Relaxed structures from a DFT study of Mo(C6H6)2 adsorbed on Mo(110) precovered with 11.4 H per nm²

They can include metastable forms and reference structures, such as a clean host or a free molecule. Learned potentials proposed many of the starting structures, and made any amorphous part.

A slab (C12H32Mo101), relaxed in rev-vdW-DF2 with the first 50 atoms held:
145
Lattice="13.6343 0 0 -4.5448 12.8545 0 0 0 27.5" pbc="T T F"
Mo 0 0 6
Mo 2.727 0 6
Mo 5.454 0 6
Mo 8.181 0 6
Mo 10.907 0 6
Mo -0.909 2.571 6
Mo 1.818 2.571 6
Mo 4.545 2.571 6
Mo 7.272 2.571 6
Mo 9.998 2.571 6
Mo -1.818 5.142 6
Mo 0.909 5.142 6
Mo 3.636 5.142 6
Mo 6.363 5.142 6
Mo 9.089 5.142 6
Mo -2.727 7.713 6
Mo 0 7.713 6
Mo 2.727 7.713 6
Mo 5.454 7.713 6
Mo 8.181 7.713 6
Mo -3.636 10.284 6
Mo -0.909 10.284 6
Mo 1.818 10.284 6
Mo 4.545 10.284 6
Mo 7.272 10.284 6
Mo 0.909 1.286 8.226
Mo 3.636 1.286 8.226
Mo 6.363 1.286 8.226
Mo 9.089 1.286 8.226
Mo 11.816 1.286 8.226
Mo 0 3.856 8.226
Mo 2.727 3.856 8.226
Mo 5.454 3.856 8.226
Mo 8.181 3.856 8.226
Mo 10.907 3.856 8.226
Mo -0.909 6.427 8.226
Mo 1.818 6.427 8.226
Mo 4.545 6.427 8.226
Mo 7.272 6.427 8.226
Mo 9.999 6.427 8.226
Mo -1.818 8.998 8.226
Mo 0.909 8.998 8.226
Mo 3.636 8.998 8.226
Mo 6.363 8.998 8.226
Mo 9.089 8.998 8.226
Mo -2.727 11.569 8.226
Mo 0 11.569 8.226
Mo 2.727 11.569 8.226
Mo 5.454 11.569 8.226
Mo 8.181 11.569 8.226
Mo 0.014 0.001 10.447
Mo -0.898 2.567 10.446
Mo 4.55 2.564 10.445
Mo 10.007 2.57 10.444
Mo 0.914 5.134 10.442
Mo 3.639 5.131 10.448
Mo 11.808 5.149 10.447
Mo 0.002 7.708 10.445
Mo 2.732 7.709 10.448
Mo -3.623 10.282 10.442
Mo 4.557 10.275 10.446
Mo 0.916 12.849 10.447
Mo 1.823 2.572 10.454
Mo 7.277 2.569 10.458
Mo 6.366 5.132 10.452
Mo 9.076 5.145 10.459
Mo 5.477 7.693 10.46
Mo 8.196 7.696 10.469
Mo 10.899 7.723 10.455
Mo -0.904 10.277 10.454
Mo 1.827 10.277 10.451
Mo 7.3 10.262 10.454
Mo 3.647 12.848 10.451
Mo 6.375 12.848 10.454
Mo -1.817 12.853 10.451
Mo 0.946 1.252 12.647
Mo 3.684 1.265 12.639
Mo 6.407 1.25 12.645
Mo 11.857 1.258 12.643
Mo 2.758 3.831 12.636
Mo 5.491 3.796 12.644
Mo 8.212 3.801 12.6
Mo 10.92 3.825 12.587
Mo 0.009 3.85 12.637
Mo -0.877 6.428 12.578
Mo 1.856 6.401 12.639
Mo 4.573 6.372 12.613
Mo -1.775 9.01 12.611
Mo 0.962 8.99 12.65
Mo 3.678 8.959 12.639
Mo 6.396 8.985 12.607
Mo 0.043 11.543 12.647
Mo 2.779 11.528 12.628
Mo 5.507 11.542 12.636
Mo -2.68 11.566 12.611
Mo 8.266 11.551 12.608
Mo 9.123 1.238 12.652
Mo 7.35 6.411 12.732
Mo 10.077 6.377 12.683
Mo 9.134 8.958 12.68
H 7.679 0.347 13.744
H 10.407 0.349 13.744
H 2.231 0.365 13.734
H 4.953 0.358 13.739
H 13.131 0.353 13.746
H 1.298 2.932 13.714
H 4.023 2.934 13.747
H 9.481 2.919 13.72
H 12.192 2.953 13.724
H 5.815 5.417 13.669
H 0.367 5.522 13.718
H 3.12 5.501 13.737
H 4.943 8.016 13.707
H -0.495 8.088 13.7
H 2.226 8.075 13.743
H 4.059 10.627 13.724
H 6.822 10.695 13.712
H 6.76 2.919 13.754
H -1.435 10.666 13.75
H 1.309 10.651 13.753
C 7.66 8.201 14.673
C 10.165 8.025 14.813
H 6.78 8.81 14.95
C 8.965 8.852 14.933
C 8.73 5.94 14.961
C 10.05 6.568 14.979
C 7.537 6.766 15.008
H -2.5 8.479 15.054
H 8.66 4.884 15.23
H 10.935 5.974 15.225
H 9.042 9.918 15.169
H 6.596 6.362 15.379
Mo 8.886 7.483 16.722
H -2.878 9.276 18.326
H -2.31 6.818 18.376
C 10.283 7.137 18.44
C 9.963 8.531 18.397
C 8.597 8.933 18.442
H 8.343 9.992 18.365
H 9.499 5.101 18.531
H 7.091 5.821 18.533
C 9.249 6.163 18.536
C 7.885 6.568 18.515
C 7.56 7.963 18.489
H 6.516 8.278 18.458

A slab (C12H32Mo101), relaxed in rev-vdW-DF2 with the first 50 atoms held:
145
Lattice="13.6343 0 0 -4.5448 12.8545 0 0 0 27.5" pbc="T T F"
Mo 0 0 6
Mo 2.727 0 6
Mo 5.454 0 6
Mo 8.181 0 6
Mo 10.907 0 6
Mo -0.909 2.571 6
Mo 1.818 2.571 6
Mo 4.545 2.571 6
Mo 7.272 2.571 6
Mo 9.998 2.571 6
Mo -1.818 5.142 6
Mo 0.909 5.142 6
Mo 3.636 5.142 6
Mo 6.363 5.142 6
Mo 9.089 5.142 6
Mo -2.727 7.713 6
Mo 0 7.713 6
Mo 2.727 7.713 6
Mo 5.454 7.713 6
Mo 8.181 7.713 6
Mo -3.636 10.284 6
Mo -0.909 10.284 6
Mo 1.818 10.284 6
Mo 4.545 10.284 6
Mo 7.272 10.284 6
Mo 0.909 1.286 8.226
Mo 3.636 1.286 8.226
Mo 6.363 1.286 8.226
Mo 9.089 1.286 8.226
Mo 11.816 1.286 8.226
Mo 0 3.856 8.226
Mo 2.727 3.856 8.226
Mo 5.454 3.856 8.226
Mo 8.181 3.856 8.226
Mo 10.907 3.856 8.226
Mo -0.909 6.427 8.226
Mo 1.818 6.427 8.226
Mo 4.545 6.427 8.226
Mo 7.272 6.427 8.226
Mo 9.999 6.427 8.226
Mo -1.818 8.998 8.226
Mo 0.909 8.998 8.226
Mo 3.636 8.998 8.226
Mo 6.363 8.998 8.226
Mo 9.089 8.998 8.226
Mo -2.727 11.569 8.226
Mo 0 11.569 8.226
Mo 2.727 11.569 8.226
Mo 5.454 11.569 8.226
Mo 8.181 11.569 8.226
Mo 0.011 0.001 10.448
Mo -0.9 2.568 10.442
Mo 10.004 2.57 10.445
Mo 0.917 5.133 10.446
Mo 3.639 5.128 10.447
Mo 6.368 5.13 10.442
Mo 11.807 5.148 10.447
Mo 0.004 7.705 10.444
Mo 4.557 10.275 10.446
Mo 0.917 12.85 10.447
Mo -1.81 12.852 10.445
Mo 6.368 12.851 10.448
Mo 1.819 2.566 10.454
Mo 4.547 2.571 10.451
Mo 7.279 2.568 10.454
Mo 9.077 5.146 10.455
Mo 2.737 7.703 10.454
Mo 5.483 7.693 10.454
Mo 8.202 7.703 10.469
Mo 10.9 7.725 10.459
Mo -3.626 10.283 10.452
Mo -0.905 10.279 10.458
Mo 1.828 10.276 10.451
Mo 7.298 10.269 10.46
Mo 3.645 12.848 10.451
Mo 3.671 1.246 12.639
Mo 9.115 1.238 12.65
Mo 0.943 1.265 12.636
Mo 6.402 1.254 12.647
Mo 11.854 1.258 12.639
Mo 2.771 3.832 12.647
Mo 5.472 3.813 12.611
Mo 8.184 3.812 12.61
Mo 10.918 3.826 12.579
Mo 0.008 3.85 12.637
Mo -0.875 6.426 12.587
Mo 1.857 6.399 12.643
Mo 4.59 6.353 12.608
Mo -1.756 8.987 12.601
Mo 3.679 8.957 12.636
Mo 6.386 8.971 12.606
Mo 0.048 11.539 12.645
Mo 2.782 11.534 12.628
Mo 5.505 11.543 12.639
Mo -2.657 11.555 12.644
Mo 8.242 11.561 12.613
Mo 7.324 6.399 12.679
Mo 10.072 6.37 12.685
Mo 9.131 8.929 12.732
Mo 0.965 8.982 12.652
H 2.21 0.371 13.747
H 4.95 0.353 13.738
H 10.399 0.352 13.743
H 13.124 0.366 13.736
H 1.304 2.941 13.714
H 4.035 2.916 13.734
H 9.48 2.913 13.7
H 12.186 2.955 13.718
H 0.371 5.518 13.724
H 3.135 5.498 13.745
H 4.916 7.999 13.712
H -0.501 8.085 13.72
H 2.231 8.068 13.745
H 1.324 10.64 13.744
H 4.059 10.628 13.724
H 6.816 10.665 13.706
H 9.557 10.708 13.669
H 7.665 0.357 13.754
H 6.736 2.94 13.75
H -1.408 10.651 13.754
C 7.544 8.041 14.675
C 8.545 5.739 14.816
C 7.365 6.594 14.932
H 6.675 8.668 14.949
C 9.88 6.334 14.981
C 10.032 7.788 14.958
C 8.855 8.637 15.007
H 8.441 4.674 15.057
H 10.735 5.698 15.228
H 6.386 6.166 15.17
H -2.631 8.206 15.229
H 8.922 9.659 15.376
Mo 8.627 7.129 16.722
H 7.431 4.832 18.326
H 9.948 4.976 18.387
C 7.923 5.802 18.397
C 9.35 5.887 18.448
H 6.066 6.948 18.362
C 7.153 7.001 18.44
C 9.993 7.153 18.533
H 11.083 7.211 18.526
C 7.793 8.269 18.49
C 9.222 8.35 18.514
H 7.197 9.181 18.458
H 9.716 9.322 18.531

A slab (C12H32Mo101), relaxed in rev-vdW-DF2 with the first 50 atoms held:
145
Lattice="13.6343 0 0 -4.5448 12.8545 0 0 0 27.5" pbc="T T F"
Mo 0 0 6
Mo 2.727 0 6
Mo 5.454 0 6
Mo 8.181 0 6
Mo 10.907 0 6
Mo -0.909 2.571 6
Mo 1.818 2.571 6
Mo 4.545 2.571 6
Mo 7.272 2.571 6
Mo 9.998 2.571 6
Mo -1.818 5.142 6
Mo 0.909 5.142 6
Mo 3.636 5.142 6
Mo 6.363 5.142 6
Mo 9.089 5.142 6
Mo -2.727 7.713 6
Mo 0 7.713 6
Mo 2.727 7.713 6
Mo 5.454 7.713 6
Mo 8.181 7.713 6
Mo -3.636 10.284 6
Mo -0.909 10.284 6
Mo 1.818 10.284 6
Mo 4.545 10.284 6
Mo 7.272 10.284 6
Mo 0.909 1.286 8.226
Mo 3.636 1.286 8.226
Mo 6.363 1.286 8.226
Mo 9.089 1.286 8.226
Mo 11.816 1.286 8.226
Mo 0 3.856 8.226
Mo 2.727 3.856 8.226
Mo 5.454 3.856 8.226
Mo 8.181 3.856 8.226
Mo 10.907 3.856 8.226
Mo -0.909 6.427 8.226
Mo 1.818 6.427 8.226
Mo 4.545 6.427 8.226
Mo 7.272 6.427 8.226
Mo 9.999 6.427 8.226
Mo -1.818 8.998 8.226
Mo 0.909 8.998 8.226
Mo 3.636 8.998 8.226
Mo 6.363 8.998 8.226
Mo 9.089 8.998 8.226
Mo -2.727 11.569 8.226
Mo 0 11.569 8.226
Mo 2.727 11.569 8.226
Mo 5.454 11.569 8.226
Mo 8.181 11.569 8.226
Mo 10.913 0.003 10.439
Mo -0.906 2.576 10.449
Mo 1.821 2.568 10.444
Mo 4.551 2.565 10.443
Mo 10.009 2.567 10.442
Mo 0.905 5.138 10.449
Mo 6.367 5.135 10.443
Mo 0.008 7.704 10.442
Mo 2.726 7.706 10.439
Mo -3.627 10.282 10.443
Mo 0.924 12.844 10.446
Mo -1.81 12.851 10.443
Mo 0.004 0.003 10.451
Mo 7.28 2.567 10.454
Mo 3.634 5.137 10.451
Mo 9.076 5.15 10.465
Mo 11.804 5.15 10.45
Mo 5.475 7.697 10.46
Mo 8.188 7.708 10.467
Mo 10.895 7.723 10.465
Mo -0.902 10.277 10.453
Mo 1.836 10.274 10.457
Mo 4.578 10.26 10.455
Mo 7.294 10.27 10.46
Mo 3.651 12.84 10.457
Mo 6.409 1.24 12.647
Mo 9.133 1.247 12.642
Mo 0.95 1.268 12.644
Mo 3.681 1.254 12.622
Mo 11.854 1.262 12.649
Mo 0.027 3.837 12.629
Mo 2.757 3.823 12.644
Mo 5.467 3.767 12.637
Mo 8.194 3.787 12.582
Mo 10.917 3.831 12.628
Mo -0.882 6.426 12.628
Mo 1.853 6.4 12.649
Mo 4.52 6.364 12.559
Mo 3.699 8.946 12.628
Mo -1.747 9.008 12.582
Mo 0.96 8.97 12.642
Mo 0.058 11.541 12.647
Mo 2.784 11.529 12.644
Mo 5.524 11.527 12.627
Mo -2.638 11.586 12.637
Mo 8.233 11.614 12.559
Mo 7.292 6.412 12.704
Mo 9.997 6.427 12.657
Mo 6.41 8.966 12.666
Mo 9.111 8.984 12.702
H 5.759 5.399 13.603
H 9.555 10.767 13.603
H 7.697 0.338 13.739
H 10.405 0.335 13.743
H 4.957 0.351 13.73
H 13.126 0.376 13.748
H 1.295 2.941 13.74
H 12.2 2.936 13.724
H 9.474 2.952 13.735
H 0.389 5.516 13.724
H 3.112 5.496 13.747
H 11.316 5.495 13.69
H -0.535 8.08 13.735
H 2.243 8.075 13.743
H 1.338 10.627 13.739
H 4.089 10.606 13.734
H 2.227 0.384 13.751
H 4.016 2.914 13.751
H 6.749 2.923 13.755
H -1.415 10.659 13.755
C 8.845 6.334 14.881
C 9.702 7.536 14.886
C 6.788 7.802 14.884
C 7.646 9.004 14.877
C 7.397 6.476 15.045
C 9.098 8.859 15.043
H 5.731 7.91 15.142
H 7.202 9.967 15.139
H 9.284 5.373 15.151
H 10.755 7.433 15.151
H 6.793 5.613 15.319
H 9.718 9.712 15.315
Mo 8.238 7.677 16.71
H 9.148 5.346 18.442
H 5.741 8.043 18.429
C 7.713 9.016 18.439
H 7.312 10.03 18.406
H 6.668 5.72 18.524
C 8.747 6.361 18.461
C 7.347 6.576 18.535
H 10.719 7.334 18.455
C 9.64 7.491 18.475
C 6.82 7.886 18.459
C 9.112 8.801 18.529
H 9.791 9.657 18.514

A slab (C12H32Mo101), relaxed in rev-vdW-DF2 with the first 50 atoms held:
145
Lattice="13.6343 0 0 -4.5448 12.8545 0 0 0 27.5" pbc="T T F"
Mo 0 0 6
Mo 2.727 0 6
Mo 5.454 0 6
Mo 8.181 0 6
Mo 10.907 0 6
Mo -0.909 2.571 6
Mo 1.818 2.571 6
Mo 4.545 2.571 6
Mo 7.272 2.571 6
Mo 9.998 2.571 6
Mo -1.818 5.142 6
Mo 0.909 5.142 6
Mo 3.636 5.142 6
Mo 6.363 5.142 6
Mo 9.089 5.142 6
Mo -2.727 7.713 6
Mo 0 7.713 6
Mo 2.727 7.713 6
Mo 5.454 7.713 6
Mo 8.181 7.713 6
Mo -3.636 10.284 6
Mo -0.909 10.284 6
Mo 1.818 10.284 6
Mo 4.545 10.284 6
Mo 7.272 10.284 6
Mo 0.909 1.286 8.226
Mo 3.636 1.286 8.226
Mo 6.363 1.286 8.226
Mo 9.089 1.286 8.226
Mo 11.816 1.286 8.226
Mo 0 3.856 8.226
Mo 2.727 3.856 8.226
Mo 5.454 3.856 8.226
Mo 8.181 3.856 8.226
Mo 10.907 3.856 8.226
Mo -0.909 6.427 8.226
Mo 1.818 6.427 8.226
Mo 4.545 6.427 8.226
Mo 7.272 6.427 8.226
Mo 9.999 6.427 8.226
Mo -1.818 8.998 8.226
Mo 0.909 8.998 8.226
Mo 3.636 8.998 8.226
Mo 6.363 8.998 8.226
Mo 9.089 8.998 8.226
Mo -2.727 11.569 8.226
Mo 0 11.569 8.226
Mo 2.727 11.569 8.226
Mo 5.454 11.569 8.226
Mo 8.181 11.569 8.226
Mo 0.011 0.002 10.448
Mo -0.906 2.57 10.442
Mo 4.552 2.564 10.445
Mo 10.008 2.572 10.438
Mo 0.916 5.134 10.441
Mo 3.639 5.129 10.447
Mo 0.003 7.708 10.441
Mo 2.732 7.708 10.447
Mo 0.92 12.847 10.447
Mo 3.646 12.842 10.447
Mo -1.811 12.851 10.443
Mo 6.369 12.851 10.444
Mo 1.821 2.569 10.453
Mo 7.282 2.566 10.46
Mo 6.369 5.132 10.451
Mo 9.076 5.147 10.463
Mo 11.807 5.153 10.45
Mo 5.48 7.693 10.459
Mo 8.203 7.698 10.477
Mo 10.898 7.726 10.459
Mo -3.629 10.284 10.456
Mo -0.905 10.279 10.456
Mo 1.826 10.274 10.452
Mo 4.556 10.279 10.45
Mo 7.301 10.264 10.457
Mo 9.139 1.219 12.634
Mo 0.946 1.267 12.637
Mo 3.681 1.251 12.629
Mo 6.41 1.252 12.647
Mo 11.837 1.27 12.61
Mo 2.759 3.83 12.638
Mo 5.481 3.785 12.642
Mo 8.214 3.795 12.604
Mo 10.93 3.816 12.589
Mo 0.01 3.862 12.646
Mo -0.874 6.424 12.581
Mo 1.859 6.398 12.632
Mo 4.569 6.369 12.608
Mo -1.749 8.992 12.604
Mo 3.675 8.953 12.648
Mo 6.393 8.971 12.613
Mo 0.046 11.539 12.644
Mo 2.795 11.534 12.639
Mo 5.493 11.549 12.608
Mo -2.66 11.571 12.64
Mo 8.211 11.594 12.619
Mo 7.345 6.406 12.726
Mo 10.078 6.377 12.689
Mo 9.129 8.94 12.718
Mo 0.967 8.987 12.65
H 5.817 5.405 13.64
H 9.555 10.718 13.626
H 4.959 0.349 13.73
H 2.212 0.38 13.745
H 13.1 0.38 13.736
H 1.3 2.945 13.721
H 4.023 2.92 13.74
H 9.495 2.894 13.712
H 12.2 2.954 13.723
H 0.365 5.53 13.734
H 3.123 5.497 13.734
H 4.93 8.007 13.716
H -0.49 8.086 13.715
H 1.327 10.647 13.745
H 4.062 10.619 13.726
H 6.797 10.688 13.707
H 7.691 0.349 13.755
H 6.757 2.918 13.756
H 2.221 8.074 13.754
H -1.414 10.664 13.755
C 7.615 8.108 14.767
C 8.669 5.828 14.916
C 10.119 7.905 14.878
C 9.998 6.444 14.98
C 7.482 6.664 15.018
H 6.739 8.721 15.036
C 8.925 8.732 15.007
H -2.545 8.346 15.125
H 8.588 4.764 15.155
H 10.874 5.835 15.218
H 8.996 9.765 15.341
H 6.537 6.246 15.36
Mo 8.833 7.276 16.758
H 9.627 4.873 18.448
H -2.313 6.725 18.396
H -3.061 9.13 18.439
H 7.169 5.413 18.498
C 9.299 5.912 18.502
C 7.906 6.216 18.514
C 10.258 6.963 18.472
H 6.417 7.819 18.534
C 9.837 8.327 18.479
C 8.443 8.628 18.531
H 8.111 9.667 18.502
C 7.482 7.58 18.55

A slab (C12H32Mo101, net moment 0.3 μB), relaxed in rev-vdW-DF2 with the first 50 atoms held:
145
Lattice="13.6343 0 0 -4.5448 12.8545 0 0 0 27.5" pbc="T T F"
Mo 0 0 6
Mo 2.727 0 6
Mo 5.454 0 6
Mo 8.181 0 6
Mo 10.907 0 6
Mo -0.909 2.571 6
Mo 1.818 2.571 6
Mo 4.545 2.571 6
Mo 7.272 2.571 6
Mo 9.998 2.571 6
Mo -1.818 5.142 6
Mo 0.909 5.142 6
Mo 3.636 5.142 6
Mo 6.363 5.142 6
Mo 9.089 5.142 6
Mo -2.727 7.713 6
Mo 0 7.713 6
Mo 2.727 7.713 6
Mo 5.454 7.713 6
Mo 8.181 7.713 6
Mo -3.636 10.284 6
Mo -0.909 10.284 6
Mo 1.818 10.284 6
Mo 4.545 10.284 6
Mo 7.272 10.284 6
Mo 0.909 1.286 8.226
Mo 3.636 1.286 8.226
Mo 6.363 1.286 8.226
Mo 9.089 1.286 8.226
Mo 11.816 1.286 8.226
Mo 0 3.856 8.226
Mo 2.727 3.856 8.226
Mo 5.454 3.856 8.226
Mo 8.181 3.856 8.226
Mo 10.907 3.856 8.226
Mo -0.909 6.427 8.226
Mo 1.818 6.427 8.226
Mo 4.545 6.427 8.226
Mo 7.272 6.427 8.226
Mo 9.999 6.427 8.226
Mo -1.818 8.998 8.226
Mo 0.909 8.998 8.226
Mo 3.636 8.998 8.226
Mo 6.363 8.998 8.226
Mo 9.089 8.998 8.226
Mo -2.727 11.569 8.226
Mo 0 11.569 8.226
Mo 2.727 11.569 8.226
Mo 5.454 11.569 8.226
Mo 8.181 11.569 8.226
Mo 1.824 2.564 10.445
Mo -1.81 5.131 10.444
Mo 0.918 5.135 10.448
Mo 3.642 5.136 10.449
Mo 6.369 5.134 10.44
Mo 9.099 5.134 10.449
Mo -0.896 10.276 10.45
Mo 4.555 10.277 10.449
Mo -4.538 12.849 10.449
Mo -1.81 12.849 10.446
Mo 0.92 12.847 10.449
Mo 3.644 12.852 10.449
Mo -0.904 2.568 10.457
Mo 4.538 2.568 10.46
Mo 7.277 2.575 10.457
Mo 10.003 2.57 10.457
Mo -2.724 7.709 10.454
Mo 0.008 7.707 10.451
Mo 2.728 7.713 10.455
Mo 5.471 7.708 10.45
Mo 8.186 7.708 10.454
Mo -3.628 10.288 10.456
Mo 1.829 10.277 10.452
Mo 7.279 10.277 10.454
Mo 6.363 12.851 10.452
Mo 0.968 1.242 12.619
Mo 9.129 1.247 12.648
Mo 3.652 1.264 12.609
Mo 0.027 3.841 12.602
Mo 5.482 3.845 12.628
Mo 8.187 3.856 12.615
Mo -0.842 6.385 12.623
Mo 1.846 6.397 12.625
Mo 4.604 6.384 12.617
Mo 7.321 6.4 12.59
Mo 10.036 6.409 12.605
Mo -1.771 8.967 12.649
Mo 3.674 8.982 12.616
Mo -2.693 11.541 12.605
Mo 2.785 11.524 12.621
Mo 5.487 11.544 12.607
Mo 8.231 11.537 12.64
Mo 0.028 11.552 12.627
Mo 6.399 1.252 12.65
Mo 11.852 1.264 12.651
Mo 2.761 3.847 12.661
Mo 10.918 3.845 12.655
Mo 0.963 8.961 12.661
Mo 6.384 8.986 12.663
Mo 9.127 8.957 12.67
H 7.665 0.343 13.747
H 13.128 0.347 13.723
H 4.934 0.357 13.712
H 10.404 0.359 13.743
H 4.051 2.934 13.722
H 6.758 2.936 13.728
H 9.474 2.946 13.718
H 12.22 2.93 13.723
H 1.318 2.95 13.707
H 3.12 5.484 13.749
H 11.305 5.503 13.729
H -0.489 8.065 13.747
H 2.246 8.056 13.73
H 4.954 8.069 13.729
H 7.676 8.057 13.739
H 10.423 8.069 13.744
H -1.41 10.639 13.714
H 1.324 10.639 13.723
H 6.761 10.65 13.732
H 9.483 10.628 13.742
H 0.224 1.941 16.142
C 1.08 1.266 16.186
C 2.404 1.792 16.212
H 2.561 2.872 16.182
H 8.952 12.306 16.207
C -3.669 12.711 16.227
C 3.52 0.911 16.277
H 4.533 1.316 16.301
H -2.711 10.752 16.32
C -2.552 11.831 16.289
C -1.231 12.358 16.32
H -0.375 11.683 16.368
Mo 2.136 0.445 18.032
H 0.151 2.137 19.636
C 0.981 1.434 19.725
H 2.516 2.987 19.696
H 8.791 12.519 19.716
C 0.726 0.034 19.769
C 3.404 0.997 19.838
H 4.431 1.365 19.838
C 2.32 1.916 19.757
C -2.734 11.97 19.85
H -2.928 10.897 19.859
H -0.563 11.747 19.921
C -1.395 12.452 19.886
